Relaxed structures from a DFT study of these cases:
- the reaction [C6H5N]H* + Hf(NMe2)4 → [C6H5N]Hf(NMe2)3* + HNMe2 (Hf(NMe2)4 = tetrakis(dimethylamido)hafnium) at a full inhibitor layer of aniline (bound by aniline + OH* → C6H6N* + H2O; 4.5 per nm²), less one molecule per cell, on amorphous Al2O3 with 7.2 OH per nm²
- tetrakis(dimethylamido)hafnium adsorbed on a full inhibitor layer of aniline (bound by aniline + OH* → C6H6N* + H2O; 4.5 per nm²), less one molecule per cell, on amorphous Al2O3 with 7.2 OH per nm²
- the reaction O-H* + Hf(NMe2)4 → O-Hf(NMe2)3* + HNMe2 (Hf(NMe2)4 = tetrakis(dimethylamido)hafnium) at a full inhibitor layer of aniline (bound by aniline + OH* → C6H6N* + H2O; 4.5 per nm²), less one molecule per cell, on amorphous Al2O3 with 7.2 OH per nm²
- the reaction [C6H5N]H* + Hf(NMe2)4 → [C6H5N]Hf(NMe2)3* + HNMe2 (Hf(NMe2)4 = tetrakis(dimethylamido)hafnium) at a full inhibitor layer of aniline (bound by aniline + OH* → C6H6N* + H2O; 4.5 per nm²) on amorphous Al2O3 with 7.2 OH per nm²
- tetrakis(dimethylamido)hafnium adsorbed on a full inhibitor layer of aniline (bound by aniline + OH* → C6H6N* + H2O; 4.5 per nm²) on amorphous Al2O3 with 7.2 OH per nm²
- the reaction O-H* + Hf(NMe2)4 → O-Hf(NMe2)3* + HNMe2 (Hf(NMe2)4 = tetrakis(dimethylamido)hafnium) at a full inhibitor layer of aniline (bound by aniline + OH* → C6H6N* + H2O; 4.5 per nm²) on amorphous Al2O3 with 7.2 OH per nm²

They can include metastable forms and reference structures, such as a clean host or a free molecule. Learned potentials proposed many of the starting structures, and made any amorphous part.

A slab (Al36C32H58HfN8O57), relaxed in r2SCAN+rVV10 with the first 52 atoms held:
192
Lattice="10.3634 0 0 -0.0736 10.699 0 0 0 35" pbc="T T F"
H 0.559 4.656 6
H 9.607 0.713 6.199
H 5.632 10.403 6.731
O 0.467 5.129 6.829
O 9.748 10.666 6.761
H 9.216 6.821 7.071
O 5.081 10.394 7.52
H 5.85 3.325 7.611
H 1.074 0.032 7.696
O 8.667 6.339 7.703
O 9.895 2.857 7.856
O 7.309 9.059 7.923
O 7.394 1.112 8.008
O 5.21 2.731 8.013
O 2.407 3.369 8.13
Al 9.449 4.684 8.081
Al 1.776 5.05 8.104
O 2.843 6.349 8.106
Al 8.641 10.293 8.097
O 1.708 0.529 8.281
Al 1.059 2.227 8.485
Al 5.694 1.061 8.626
O 7.882 4.029 8.639
O 9.609 8.793 8.656
Al 8.473 2.212 8.85
Al 5.698 9.097 8.78
Al 8.071 7.672 8.858
O 3.776 9.044 9.201
Al 3.864 3.176 9.336
O 0.419 4.942 9.326
O 9.387 0.712 9.424
Al 3.141 7.388 9.432
O 4.031 1.361 9.509
O 6.329 7.542 9.528
Al 2.936 10.63 9.5
O 5.972 10.427 9.972
Al 6.879 4.149 10.114
O 0.801 2.328 10.245
O 5.134 4.168 10.174
Al 10.305 8.272 10.16
O 1.593 7.613 10.329
O 9.011 7.104 10.36
O 7.605 2.534 10.503
O 2.728 4.054 10.619
Al 0.226 0.58 10.739
O 4.096 6.629 10.674
Al 0.954 4.024 10.781
O 1.936 10.629 10.955
O 7.274 5.504 11.122
Al 5.875 6.843 11.183
O 9.971 9.604 11.252
Al 4.009 4.947 11.604
Al 5.858 10.109 11.638
Al 8.901 5.923 11.703
O 10.061 4.53 11.949
Al 8.003 1.804 12.088
Al 1.999 7.281 12.076
O 9.723 1.301 12.226
O 6.357 8.461 12.221
O 4.374 10.567 12.513
O 6.858 0.544 12.581
O 2.495 5.662 12.57
O 5.241 5.963 12.621
O 0.278 7.406 12.627
Al 2.541 10.403 12.673
O 4.481 3.58 12.784
Al 10.111 9.114 12.896
O 2.731 8.555 13.063
O 7.601 3.107 13.167
O 2.318 1.414 13.357
O 8.618 5.895 13.502
O 0.883 10.229 13.531
Al 0.356 1.199 13.757
Al 3.524 2.539 13.817
Al 6.005 3.384 13.751
Al 9.699 4.313 13.826
Al 7.098 8.546 13.909
O 8.841 8.566 13.932
Al 5.442 0.234 14.019
Al 2.263 5.423 14.304
Al 5.157 6.191 14.324
O 0.226 2.864 14.39
Al 9.947 7.003 14.41
O 5.105 1.916 14.492
O 0.557 5.484 14.512
O 2.619 3.743 14.795
O 6.519 7.167 14.816
O 6.725 10.051 14.83
H 1.677 3.368 14.881
O 6.034 4.736 14.908
O 3.51 6.591 14.874
Al 2.844 8.356 14.945
O 4.132 9.803 14.926
O 9.45 0.825 15.054
Al 7.661 5.618 15.112
O 0.981 7.983 15.114
O 8.647 4.134 15.347
Al 9.315 2.535 15.833
Al 8.128 0 15.873
H 6.811 2.074 15.941
O 8.893 6.722 15.913
H 4.388 9.72 15.862
H 1.907 1.47 16.059
H 0.853 8.1 16.067
H 8.597 7.564 16.312
N 7.545 1.711 16.547
N 2.831 8.708 16.803
H 4.08 0.869 17.017
H 2.744 9.696 17.024
C 2.066 1.579 17.128
H 2.849 6.051 17.12
N 8.462 9.399 17.095
H 5.726 3.539 17.183
N 10.249 2.634 17.406
H 9.414 9.277 17.427
H 5.98 10.259 17.607
C 3.287 1.21 17.677
C 2.226 7.989 17.825
C 1.048 2.136 17.929
C 7.192 2.124 17.868
C 2.275 6.583 17.869
C 6.237 3.126 18.048
C 7.533 8.809 17.976
H 9.705 3.072 18.141
C 6.241 9.331 18.112
H 8.863 7.248 18.638
C 7.862 7.661 18.713
H 8.571 0.801 18.858
H 1.717 4.791 18.888
C 1.654 5.874 18.887
C 1.54 8.647 18.869
C 5.308 8.72 18.937
H 1.507 9.735 18.874
C 3.527 1.298 19.043
C 7.834 1.586 18.986
H 4.32 9.153 19.036
C 1.301 2.196 19.318
C 5.925 3.584 19.321
H 5.168 4.352 19.437
H 4.488 1.019 19.455
C 6.922 7.055 19.536
C 5.636 7.573 19.648
C 2.508 1.785 19.858
C 0.981 6.537 19.909
C 0.942 7.929 19.894
H 0.527 2.6 19.964
H 7.201 6.166 20.091
C 7.534 2.068 20.253
H 4.902 7.105 20.294
C 6.58 3.064 20.431
H 0.51 5.982 20.711
H 0.432 8.465 20.688
H 8.375 9.19 20.808
H 2.664 1.864 20.928
H 8.051 1.656 21.111
H 6.344 3.421 21.425
H 4.854 9.598 21.481
H 4.993 0.644 21.739
H 4.975 5.345 21.668
H 7.33 10.309 21.688
C 8.132 9.577 21.808
H 3.008 6.798 21.891
H 8.906 6.975 21.884
H 3.412 10.448 22.045
C 4.508 10.404 22.144
H 9.024 10.108 22.183
C 5.247 5.587 22.709
N 7.719 8.524 22.708
H 6.34 5.553 22.775
C 8.725 7.495 22.839
C 3.308 6.967 22.938
N 4.743 6.879 23.108
H 9.691 7.908 23.173
H 2.945 7.955 23.233
H 4.848 4.775 23.338
H 2.779 6.219 23.549
N 4.93 10.171 23.511
H 8.424 6.745 23.577
Hf 5.938 8.425 23.702
H 4.994 1.497 24.112
C 4.578 0.521 24.406
H 3.482 0.628 24.413
H 4.905 0.306 25.424
H 8.071 9.343 25.549
N 6.372 8.109 25.663
H 4.812 6.783 26.112
C 7.532 8.728 26.275
C 5.67 7.254 26.596
H 8.237 7.975 26.66
H 6.322 6.456 26.983
H 7.251 9.372 27.121
H 5.303 7.819 27.466

A slab (Al36C32H58HfN8O57), relaxed in r2SCAN+rVV10 with the first 52 atoms held:
192
Lattice="10.3634 0 0 -0.0736 10.699 0 0 0 35" pbc="T T F"
H 0.559 4.656 6
H 9.607 0.713 6.199
H 5.632 10.403 6.731
O 0.467 5.129 6.829
O 9.748 10.666 6.761
H 9.216 6.821 7.071
O 5.081 10.394 7.52
H 5.85 3.325 7.611
H 1.074 0.032 7.696
O 8.667 6.339 7.703
O 9.895 2.857 7.856
O 7.309 9.059 7.923
O 7.394 1.112 8.008
O 5.21 2.731 8.013
O 2.407 3.369 8.13
Al 9.449 4.684 8.081
Al 1.776 5.05 8.104
O 2.843 6.349 8.106
Al 8.641 10.293 8.097
O 1.708 0.529 8.281
Al 1.059 2.227 8.485
Al 5.694 1.061 8.626
O 7.882 4.029 8.639
O 9.609 8.793 8.656
Al 8.473 2.212 8.85
Al 5.698 9.097 8.78
Al 8.071 7.672 8.858
O 3.776 9.044 9.201
Al 3.864 3.176 9.336
O 0.419 4.942 9.326
O 9.387 0.712 9.424
Al 3.141 7.388 9.432
O 4.031 1.361 9.509
O 6.329 7.542 9.528
Al 2.936 10.63 9.5
O 5.972 10.427 9.972
Al 6.879 4.149 10.114
O 0.801 2.328 10.245
O 5.134 4.168 10.174
Al 10.305 8.272 10.16
O 1.593 7.613 10.329
O 9.011 7.104 10.36
O 7.605 2.534 10.503
O 2.728 4.054 10.619
Al 0.226 0.58 10.739
O 4.096 6.629 10.674
Al 0.954 4.024 10.781
O 1.936 10.629 10.955
O 7.274 5.504 11.122
Al 5.875 6.843 11.183
O 9.971 9.604 11.252
Al 4.009 4.947 11.604
Al 5.875 10.104 11.639
Al 8.894 5.922 11.707
O 10.071 4.542 11.964
Al 7.99 1.804 12.092
Al 1.996 7.285 12.08
O 9.713 1.32 12.203
O 6.361 8.449 12.213
O 4.379 10.534 12.496
O 6.866 0.529 12.603
O 2.482 5.655 12.551
O 5.244 5.948 12.612
O 0.285 7.437 12.662
Al 2.537 10.399 12.716
O 4.468 3.581 12.764
Al 10.094 9.14 12.902
O 2.733 8.539 13.083
O 7.57 3.11 13.156
O 2.28 1.448 13.292
O 8.631 5.919 13.509
O 0.858 10.256 13.551
Al 0.322 1.229 13.731
Al 5.979 3.383 13.733
Al 3.49 2.549 13.774
Al 9.726 4.351 13.846
Al 7.083 8.532 13.902
O 8.822 8.598 13.945
Al 5.355 0.238 14.022
Al 2.282 5.409 14.284
Al 5.149 6.17 14.313
O 0.236 2.883 14.418
Al 9.959 7.05 14.431
O 5.058 1.924 14.475
O 0.583 5.528 14.526
H 1.641 3.363 14.836
O 2.602 3.732 14.776
O 3.509 6.577 14.834
O 6.513 7.143 14.785
O 9.306 0.893 14.941
O 6.021 4.719 14.905
O 6.582 9.995 14.855
O 3.743 10.082 14.879
Al 2.838 8.346 14.975
Al 7.644 5.614 15.101
O 0.979 8.066 15.18
O 8.638 4.135 15.337
H 3.525 10.496 15.728
Al 8.017 0.056 15.81
Al 9.242 2.53 15.816
H 6.731 2.159 15.869
O 8.89 6.702 15.87
H 1.906 1.653 16.046
H 0.779 8.391 16.068
N 7.417 1.748 16.497
H 1.564 6.173 16.646
H 9.178 6.637 16.791
N 3.071 8.435 16.835
H 4.058 0.958 17.049
C 1.984 1.526 17.12
H 5.523 3.508 17.087
N 8.688 9.751 17.12
H 6.256 8.653 17.204
H 3.585 9.2 17.252
N 10.115 2.463 17.429
H 9.625 10.061 17.363
C 2.077 6.318 17.588
C 3.179 1.092 17.679
C 6.956 2.076 17.81
C 2.844 7.48 17.812
C 7.015 8.12 17.769
C 8.316 8.643 17.848
C 0.896 1.898 17.936
C 5.961 3.046 17.967
H 9.507 2.74 18.194
H 5.71 6.486 18.219
H 1.323 4.473 18.346
C 6.717 6.882 18.321
C 1.914 5.354 18.573
C 9.262 7.94 18.617
H 10.268 8.34 18.721
H 8.254 0.709 18.848
C 7.501 1.479 18.953
C 7.682 6.158 19.02
C 3.324 0.927 19.051
C 3.386 7.635 19.104
C 5.521 3.416 19.23
C 8.948 6.716 19.192
C 1.057 1.714 19.326
H 4.734 4.157 19.322
H 3.962 8.53 19.322
H 7.441 5.189 19.44
H 4.271 0.613 19.473
C 2.486 5.512 19.83
H 9.711 6.189 19.755
C 2.238 1.234 19.865
H 0.233 1.981 19.981
C 3.213 6.673 20.085
C 7.066 1.87 20.216
C 6.08 2.839 20.364
H 5.939 8.12 20.507
H 0.873 9.395 20.511
H 2.364 4.749 20.589
H 2.317 1.112 20.94
H 7.503 1.402 21.091
H 10.13 4.212 21.135
H 3.652 6.837 21.063
H 1.069 7.769 21.181
H 6.916 9.375 21.273
H 5.742 3.132 21.351
H 8.437 4.645 21.425
C 0.898 8.813 21.445
C 6.269 8.517 21.475
H 9.646 0.221 21.575
H 5.866 5.84 21.58
C 9.402 4.495 21.914
H 5.376 8.881 22.011
H 1.778 9.169 22.01
N 6.978 7.519 22.24
N 10.038 8.953 22.198
C 6.176 6.345 22.508
C 9.731 10.335 22.495
H 9.304 3.628 22.589
N 9.813 5.684 22.621
H 1.523 5.245 22.666
Hf 8.87 7.469 22.947
H 0.253 0.127 23.056
H 6.74 5.614 23.104
H 5.264 6.589 23.077
H 8.823 10.412 23.103
C 0.69 5.483 23.344
H 0.974 6.389 23.892
H 0.614 4.668 24.079
N 8.763 7.859 24.952
H 0.418 8.436 25.068
H 6.722 7.437 25.201
C 9.918 8.273 25.72
C 7.593 7.727 25.792
H 7.349 8.674 26.299
H 9.729 9.219 26.252
H 10.204 7.528 26.479
H 7.733 6.97 26.579

A slab (Al36C24H34N4O57), relaxed in r2SCAN+rVV10 with the first 52 atoms held:
155
Lattice="10.3634 0 0 -0.0736 10.699 0 0 0 30" pbc="T T F"
H 0.559 4.656 6
H 9.607 0.713 6.199
H 5.632 10.403 6.731
O 0.467 5.129 6.829
O 9.748 10.666 6.761
H 9.216 6.821 7.071
O 5.081 10.394 7.52
H 5.85 3.325 7.611
H 1.074 0.032 7.696
O 8.667 6.339 7.703
O 9.895 2.857 7.856
O 7.309 9.059 7.923
O 7.394 1.112 8.008
O 5.21 2.731 8.013
O 2.407 3.369 8.13
Al 9.449 4.684 8.081
Al 1.776 5.05 8.104
O 2.843 6.349 8.106
Al 8.641 10.293 8.097
O 1.708 0.529 8.281
Al 1.059 2.227 8.485
Al 5.694 1.061 8.626
O 7.882 4.029 8.639
O 9.609 8.793 8.656
Al 8.473 2.212 8.85
Al 5.698 9.097 8.78
Al 8.071 7.672 8.858
O 3.776 9.044 9.201
Al 3.864 3.176 9.336
O 0.419 4.942 9.326
O 9.387 0.712 9.424
Al 3.141 7.388 9.432
O 4.031 1.361 9.509
O 6.329 7.542 9.528
Al 2.936 10.63 9.5
O 5.972 10.427 9.972
Al 6.879 4.149 10.114
O 0.801 2.328 10.245
O 5.134 4.168 10.174
Al 10.305 8.272 10.16
O 1.593 7.613 10.329
O 9.011 7.104 10.36
O 7.605 2.534 10.503
O 2.728 4.054 10.619
Al 0.226 0.58 10.739
O 4.096 6.629 10.674
Al 0.954 4.024 10.781
O 1.936 10.629 10.955
O 7.274 5.504 11.122
Al 5.875 6.843 11.183
O 9.971 9.604 11.252
Al 4.009 4.947 11.604
Al 5.861 10.102 11.64
Al 8.898 5.926 11.708
O 10.072 4.542 11.961
Al 7.994 1.8 12.09
Al 1.999 7.288 12.082
O 9.72 1.318 12.208
O 6.359 8.453 12.222
O 4.373 10.551 12.513
O 6.863 0.524 12.598
O 2.494 5.664 12.559
O 5.243 5.952 12.614
O 0.285 7.423 12.648
Al 2.531 10.401 12.682
O 4.469 3.577 12.774
Al 10.104 9.127 12.9
O 2.725 8.555 13.083
O 7.574 3.105 13.152
O 2.306 1.423 13.327
O 8.633 5.914 13.511
O 0.865 10.252 13.537
Al 0.341 1.226 13.736
Al 5.986 3.378 13.735
Al 3.513 2.535 13.801
Al 9.734 4.347 13.842
Al 7.098 8.531 13.914
O 8.836 8.58 13.939
Al 5.419 0.225 14.02
Al 2.288 5.409 14.29
Al 5.154 6.177 14.316
O 0.254 2.887 14.405
Al 9.957 7.039 14.435
O 5.087 1.909 14.478
O 0.587 5.521 14.527
H 1.656 3.361 14.842
O 2.616 3.732 14.784
O 6.517 7.146 14.797
O 6.025 4.72 14.901
O 3.515 6.586 14.857
O 4.035 9.864 14.944
O 6.676 10.014 14.863
O 9.36 0.893 14.961
Al 2.845 8.339 14.977
Al 7.648 5.607 15.097
O 0.978 8.043 15.155
O 8.643 4.128 15.327
Al 8.089 0.046 15.836
Al 9.266 2.535 15.82
H 6.76 2.116 15.868
O 8.881 6.695 15.878
H 4.265 9.865 15.884
H 1.859 1.541 16.03
H 0.826 8.331 16.066
N 7.458 1.733 16.501
H 1.801 6.037 16.709
H 9.139 6.71 16.81
N 2.932 8.508 16.865
H 4.019 0.89 16.981
C 1.977 1.51 17.108
H 5.601 3.541 17.08
N 8.798 9.736 17.12
H 3.071 9.42 17.289
H 9.758 10.011 17.301
N 10.139 2.505 17.431
H 6.319 8.799 17.398
C 3.189 1.104 17.649
C 2.215 6.301 17.674
C 7.002 2.082 17.811
C 0.926 1.953 17.935
C 2.779 7.572 17.882
C 7.078 8.234 17.934
C 8.414 8.668 17.901
C 6.031 3.076 17.962
H 9.546 2.817 18.192
H 1.669 4.407 18.496
H 5.688 6.745 18.58
C 6.726 7.062 18.587
C 9.364 7.924 18.627
H 0.037 8.252 18.645
C 2.103 5.379 18.706
H 8.275 0.695 18.847
C 3.385 1.034 19.022
C 7.535 1.478 18.954
C 5.601 3.462 19.224
C 3.179 7.88 19.198
C 1.13 1.847 19.328
H 4.832 4.221 19.315
C 7.685 6.303 19.258
C 9 6.756 19.288
H 4.343 0.74 19.43
H 3.606 8.858 19.395
H 7.406 5.385 19.758
H 9.764 6.196 19.816
C 2.327 1.393 19.854
H 0.329 2.159 19.992
C 2.521 5.694 19.993
C 7.108 1.88 20.214
C 3.048 6.962 20.228
C 6.146 2.874 20.359
H 2.43 4.97 20.794
H 2.445 1.337 20.931
H 7.53 1.4 21.09
H 3.373 7.24 21.224
H 5.815 3.178 21.345

A slab (Al36C32H58HfN8O57), relaxed in r2SCAN+rVV10 with the first 52 atoms held:
192
Lattice="10.3634 0 0 -0.0736 10.699 0 0 0 35" pbc="T T F"
H 0.559 4.656 6
H 9.607 0.713 6.199
H 5.632 10.403 6.731
O 0.467 5.129 6.829
O 9.748 10.666 6.761
H 9.216 6.821 7.071
O 5.081 10.394 7.52
H 5.85 3.325 7.611
H 1.074 0.032 7.696
O 8.667 6.339 7.703
O 9.895 2.857 7.856
O 7.309 9.059 7.923
O 7.394 1.112 8.008
O 5.21 2.731 8.013
O 2.407 3.369 8.13
Al 9.449 4.684 8.081
Al 1.776 5.05 8.104
O 2.843 6.349 8.106
Al 8.641 10.293 8.097
O 1.708 0.529 8.281
Al 1.059 2.227 8.485
Al 5.694 1.061 8.626
O 7.882 4.029 8.639
O 9.609 8.793 8.656
Al 8.473 2.212 8.85
Al 5.698 9.097 8.78
Al 8.071 7.672 8.858
O 3.776 9.044 9.201
Al 3.864 3.176 9.336
O 0.419 4.942 9.326
O 9.387 0.712 9.424
Al 3.141 7.388 9.432
O 4.031 1.361 9.509
O 6.329 7.542 9.528
Al 2.936 10.63 9.5
O 5.972 10.427 9.972
Al 6.879 4.149 10.114
O 0.801 2.328 10.245
O 5.134 4.168 10.174
Al 10.305 8.272 10.16
O 1.593 7.613 10.329
O 9.011 7.104 10.36
O 7.605 2.534 10.503
O 2.728 4.054 10.619
Al 0.226 0.58 10.739
O 4.096 6.629 10.674
Al 0.954 4.024 10.781
O 1.936 10.629 10.955
O 7.274 5.504 11.122
Al 5.875 6.843 11.183
O 9.971 9.604 11.252
Al 4.009 4.947 11.604
Al 5.893 10.115 11.64
Al 8.897 5.925 11.694
O 10.039 4.546 11.922
Al 8.033 1.809 12.083
Al 1.995 7.271 12.078
O 9.732 1.276 12.243
O 6.379 8.448 12.206
O 4.395 10.507 12.508
O 6.879 0.567 12.573
O 2.492 5.662 12.569
O 5.239 5.965 12.622
O 0.266 7.409 12.636
O 4.558 3.533 12.7
Al 2.546 10.395 12.695
Al 10.098 9.119 12.892
O 2.712 8.548 13.07
O 7.711 3.142 13.184
O 2.369 1.379 13.371
O 8.603 5.879 13.513
O 0.849 10.227 13.579
Al 6.051 3.368 13.691
Al 0.357 1.195 13.791
Al 3.541 2.577 13.794
Al 9.626 4.286 13.8
Al 7.086 8.508 13.89
O 8.828 8.584 13.936
Al 5.375 0.21 14.028
O 0.387 2.938 14.125
Al 2.272 5.366 14.313
Al 5.143 6.147 14.325
O 5.147 1.914 14.449
H 1.29 3.272 14.434
Al 9.975 6.991 14.394
O 0.541 5.46 14.511
O 2.737 3.772 14.743
O 6.5 7.148 14.829
O 6.671 10.008 14.796
O 6.08 4.711 14.87
O 3.511 6.589 14.876
Al 2.849 8.318 14.948
O 3.974 9.892 14.944
O 9.382 1.048 15.109
Al 7.664 5.629 15.115
O 0.991 7.978 15.133
O 8.682 4.113 15.433
H 6.655 1.89 15.745
Al 8.018 10.695 15.785
O 8.907 6.753 15.886
H 3.983 10.014 15.911
H 0.961 7.946 16.103
H 1.387 2.506 16.162
Al 8.988 2.532 16.224
H 8.659 7.624 16.28
H 3.577 1.51 16.438
N 7.293 1.61 16.49
H 5.332 3.33 16.593
N 2.798 8.547 16.849
C 1.539 1.819 16.98
N 8.644 9.436 16.978
H 2.252 9.36 17.133
H 9.641 9.564 17.147
C 2.804 1.293 17.168
H 4.781 6.736 17.156
H 6.016 9.177 17.336
C 5.574 2.914 17.561
H 9.444 4.915 17.56
C 6.606 1.992 17.685
H 7.537 6.347 17.673
N 9.71 2.427 17.905
C 0.521 1.701 17.955
C 4.19 6.925 18.045
C 3.118 7.828 17.987
H 9.821 7.222 18.205
C 7.981 9.275 18.214
C 3.133 0.617 18.338
H 7.124 4.743 18.341
C 6.587 9.184 18.261
H 1.283 4.112 18.389
H 4.145 0.28 18.52
H 4.059 4.023 18.523
N 9.174 5.223 18.492
C 7.766 5.62 18.462
C 4.847 3.305 18.665
H 0.706 6.093 18.754
C 10.023 6.361 18.848
C 6.947 1.515 18.95
H 7.761 0.816 19.074
C 0.843 0.899 19.07
H 1.524 8.672 19.146
H 2.486 3.141 19.222
C 2.399 8.035 19.183
C 2.132 0.429 19.286
C 1.835 4.012 19.326
H 5.444 5.735 19.28
C 4.58 6.377 19.256
H 7.528 6.106 19.404
C 8.69 9.232 19.42
H 9.771 9.294 19.398
H 2.451 4.907 19.455
H 4.849 9.086 19.502
C 5.929 9.124 19.482
H 0.062 0.724 19.798
C 5.123 2.775 19.915
H 9.822 6.642 19.882
Hf 9.424 3.324 20.046
C 6.184 1.89 20.051
H 2.287 10.604 20.207
C 3.913 6.655 20.441
C 2.793 7.478 20.387
N 0.95 3.824 20.454
C 8.026 9.135 20.633
H 6.356 4.564 20.697
C 6.638 9.098 20.675
H 4.527 3.058 20.774
H 6.418 1.456 21.012
N 8.378 4.672 21.264
H 2.217 7.685 21.283
H 4.253 6.228 21.377
C 6.989 5.003 21.462
H 6.821 6.094 21.462
H 0.986 1.189 21.567
N 9.378 1.945 21.644
H 2.465 2.935 21.618
H 6.113 9.037 21.62
H 8.6 9.099 21.552
C 1.711 3.734 21.68
H 2.247 4.673 21.88
C 0.06 1.056 22.118
H 10.064 10.691 22.054
H 10.195 5.234 22.193
H 7.531 2.629 22.4
H 6.617 4.638 22.438
C 9.123 5.267 22.363
H 1.062 3.516 22.526
H 8.844 6.327 22.483
C 8.312 1.909 22.631
H 7.851 0.909 22.7
H 0.28 1.25 23.179
H 8.907 4.775 23.326
H 8.696 2.142 23.636

A slab (Al36C30H51HfN7O57), relaxed in r2SCAN+rVV10 with the first 52 atoms held:
182
Lattice="10.3634 0 0 -0.0736 10.699 0 0 0 35" pbc="T T F"
H 0.559 4.656 6
H 9.607 0.713 6.199
H 5.632 10.403 6.731
O 0.467 5.129 6.829
O 9.748 10.666 6.761
H 9.216 6.821 7.071
O 5.081 10.394 7.52
H 5.85 3.325 7.611
H 1.074 0.032 7.696
O 8.667 6.339 7.703
O 9.895 2.857 7.856
O 7.309 9.059 7.923
O 7.394 1.112 8.008
O 5.21 2.731 8.013
O 2.407 3.369 8.13
Al 9.449 4.684 8.081
Al 1.776 5.05 8.104
O 2.843 6.349 8.106
Al 8.641 10.293 8.097
O 1.708 0.529 8.281
Al 1.059 2.227 8.485
Al 5.694 1.061 8.626
O 7.882 4.029 8.639
O 9.609 8.793 8.656
Al 8.473 2.212 8.85
Al 5.698 9.097 8.78
Al 8.071 7.672 8.858
O 3.776 9.044 9.201
Al 3.864 3.176 9.336
O 0.419 4.942 9.326
O 9.387 0.712 9.424
Al 3.141 7.388 9.432
O 4.031 1.361 9.509
O 6.329 7.542 9.528
Al 2.936 10.63 9.5
O 5.972 10.427 9.972
Al 6.879 4.149 10.114
O 0.801 2.328 10.245
O 5.134 4.168 10.174
Al 10.305 8.272 10.16
O 1.593 7.613 10.329
O 9.011 7.104 10.36
O 7.605 2.534 10.503
O 2.728 4.054 10.619
Al 0.226 0.58 10.739
O 4.096 6.629 10.674
Al 0.954 4.024 10.781
O 1.936 10.629 10.955
O 7.274 5.504 11.122
Al 5.875 6.843 11.183
O 9.971 9.604 11.252
Al 4.009 4.947 11.604
Al 5.884 10.114 11.639
Al 8.893 5.927 11.702
O 10.046 4.538 11.94
Al 8.02 1.809 12.086
Al 1.992 7.272 12.081
O 9.737 1.303 12.23
O 6.368 8.45 12.21
O 4.385 10.53 12.497
O 6.878 0.555 12.579
O 2.488 5.66 12.565
O 5.242 5.958 12.621
O 0.267 7.416 12.648
O 4.539 3.538 12.714
Al 2.543 10.396 12.695
Al 10.09 9.12 12.892
O 2.715 8.548 13.067
O 7.668 3.13 13.179
O 2.33 1.401 13.35
O 8.602 5.894 13.514
O 0.851 10.222 13.573
Al 6.028 3.368 13.715
Al 0.363 1.197 13.76
Al 3.519 2.58 13.797
Al 9.644 4.317 13.808
Al 7.077 8.511 13.895
O 8.821 8.587 13.938
Al 5.366 0.225 14.021
O 0.338 2.917 14.282
Al 2.269 5.371 14.309
Al 5.142 6.144 14.325
Al 9.964 7.005 14.416
O 5.117 1.917 14.473
H 1.264 3.27 14.546
O 0.543 5.476 14.507
O 2.695 3.766 14.744
O 6.495 7.148 14.827
O 6.64 10.007 14.81
O 6.058 4.707 14.896
O 3.508 6.587 14.864
Al 2.858 8.322 14.945
O 3.943 9.927 14.912
O 9.345 0.994 15.011
Al 7.652 5.623 15.135
O 1.003 7.978 15.174
O 8.667 4.12 15.382
Al 8.071 0.005 15.765
H 6.631 1.971 15.896
O 8.894 6.74 15.909
H 3.963 10.029 15.882
Al 9.088 2.526 16.047
H 1.762 2.257 16.107
H 0.998 7.86 16.137
H 8.64 7.605 16.302
N 7.354 1.647 16.541
H 3.902 1.294 16.724
N 2.904 8.558 16.845
N 8.724 9.436 16.88
H 9.738 9.519 16.91
C 1.829 1.686 17.018
H 4.887 6.713 16.995
H 5.288 3.228 17.103
H 2.334 9.341 17.161
C 3.056 1.166 17.392
H 1.324 4.326 17.457
H 6.165 9.182 17.526
N 9.927 2.386 17.649
C 6.825 1.918 17.844
H 8.874 5.153 17.818
H 7.11 5.259 17.763
C 0.719 1.669 17.889
H 0.999 6.02 17.883
C 4.37 6.913 17.925
C 5.716 2.753 17.981
C 3.337 7.862 17.959
C 8.225 9.153 18.159
C 1.385 5.056 18.267
C 7.994 5.422 18.423
C 6.845 9.091 18.371
H 2.44 5.217 18.511
C 3.242 0.581 18.64
H 8.069 6.5 18.608
H 4.213 0.207 18.938
H 8.231 0.682 18.907
C 7.39 1.354 18.992
H 5.565 5.534 19.015
C 0.905 0.974 19.107
C 4.774 6.263 19.08
H 10.153 8.987 19.089
C 5.125 2.94 19.224
C 2.745 8.106 19.213
H 4.23 3.546 19.297
H 1.922 8.804 19.261
C 9.081 8.972 19.251
N 0.634 4.602 19.411
C 2.149 0.489 19.488
Hf 9.461 3.298 19.533
N 7.97 4.656 19.642
C 6.34 8.96 19.654
H 0.066 0.849 19.788
H 5.268 8.944 19.801
C 6.79 1.549 20.233
H 0.363 6.546 20.214
C 4.204 6.544 20.313
C 5.651 2.332 20.355
C 3.187 7.489 20.367
H 2.259 0.022 20.46
C 0.68 5.535 20.519
C 8.568 8.829 20.532
H 7.243 6.331 20.685
C 7.193 8.844 20.745
C 7.346 5.25 20.804
H 1.693 5.617 20.929
H 6.35 4.838 21.008
H 7.208 1.041 21.091
H 1.546 2.596 21.225
H 4.547 6.044 21.21
H 5.17 2.458 21.318
H 0.019 5.207 21.326
H 2.711 7.729 21.312
H 9.25 8.704 21.367
N 9.822 2.654 21.471
H 7.952 5.073 21.699
H 6.79 8.743 21.745
C 0.79 2.414 21.989
H 7.859 2.86 22.216
H 0.914 1.38 22.355
C 8.86 2.589 22.55
H 1.006 3.08 22.84
H 8.803 1.581 22.995
H 9.131 3.279 23.366
